Relaxed structures: Al0.625Ga0.375As/In0.3125Al0.5Ga0.1875P on GaAs(001)

Each layer is strained to the substrate's lattice, and an alloy is one quasirandom cell.

A superlattice of the two layers (Al27As24Ga12In9P24), relaxed in r2SCAN:
96
Lattice="7.9917 0 0 0 7.9917 0 0 0 33.5606" pbc="T T T"
Al 3.997 7.99 0.712
Al 7.989 7.991 0.721
Ga 3.996 3.994 0.762
Al 7.989 3.995 0.759
As 2 0.021 2.133
As 5.99 7.971 2.135
As 1.995 3.975 2.168
As 5.995 4.013 2.17
Al 5.991 1.99 3.544
Al 1.999 6 3.542
Al 1.998 1.991 3.577
Al 5.991 5.999 3.576
As 4.003 1.993 4.97
As 7.982 1.992 4.968
As 0.007 5.998 4.967
As 3.987 5.997 4.969
Ga 3.996 -0.001 6.387
Ga 0 3.995 6.381
Ga 3.995 3.995 6.381
Al 0.002 7.991 6.38
As 1.996 0.001 7.791
As 1.998 3.994 7.798
As 5.992 3.997 7.796
As 5.996 7.99 7.788
Al 1.999 1.992 9.198
Ga 5.991 1.993 9.203
Al 1.999 5.998 9.197
Ga 5.991 5.998 9.203
As 0.004 1.985 10.611
As 3.991 1.983 10.615
As 0.002 6.005 10.611
As 3.993 6.008 10.614
Ga 3.998 3.996 11.999
Al 7.988 3.996 11.993
Al 7.989 7.991 12.042
Al 4 -0.001 12.054
As 1.993 4.003 13.398
As 5.998 3.989 13.401
As 6 0.007 13.473
As 1.993 7.983 13.47
Al 1.997 2.029 14.829
Al 5.995 5.962 14.833
Al 5.995 2.031 14.861
Al 1.998 5.96 14.862
As 0.018 2.091 16.248
As 3.979 2.091 16.235
As 4.014 5.9 16.239
As 7.975 5.901 16.251
Al 3.996 3.993 17.744
In 0.002 0.002 17.78
In 3.996 0.002 17.767
Ga 0 3.994 17.771
P 5.975 3.901 19.08
P 2.019 4.095 19.078
P 5.991 0.108 19.287
P 2.003 7.887 19.29
In 2.023 2.052 20.591
Ga 5.976 2.056 20.599
Al 2.021 5.939 20.596
In 5.972 5.946 20.591
P 7.898 2.11 21.965
P 0.099 5.879 21.962
P 4.093 2.011 22.058
P 3.9 5.985 22.058
In 0.001 -0.001 23.36
Al 3.999 0.003 23.375
Al 3.998 3.997 23.359
Al 7.99 3.996 23.358
P 1.999 3.981 24.661
P 5.993 4.015 24.661
P 2.097 0.007 24.8
P 5.9 7.986 24.797
Al 2.016 2.044 26.03
Ga 5.978 2.054 26.033
Al 2.018 5.942 26.033
Al 5.977 5.951 26.037
P 0.012 2.091 27.313
P 7.983 5.899 27.311
P 3.984 2.113 27.352
P 4.007 5.877 27.352
In 3.995 0.001 28.75
In 7.99 0 28.744
Ga 7.989 3.993 28.73
Al 3.996 3.994 28.777
P 6.004 3.906 30.081
P 1.987 4.088 30.078
P 5.995 0.105 30.259
P 1.995 7.887 30.261
In 1.991 2.039 31.578
Ga 5.997 2.048 31.578
Al 1.991 5.945 31.576
In 5.998 5.954 31.579
P 4.091 2.023 32.995
P 7.891 2.019 33.008
P 0.1 5.971 33.008
P 3.896 5.967 32.994
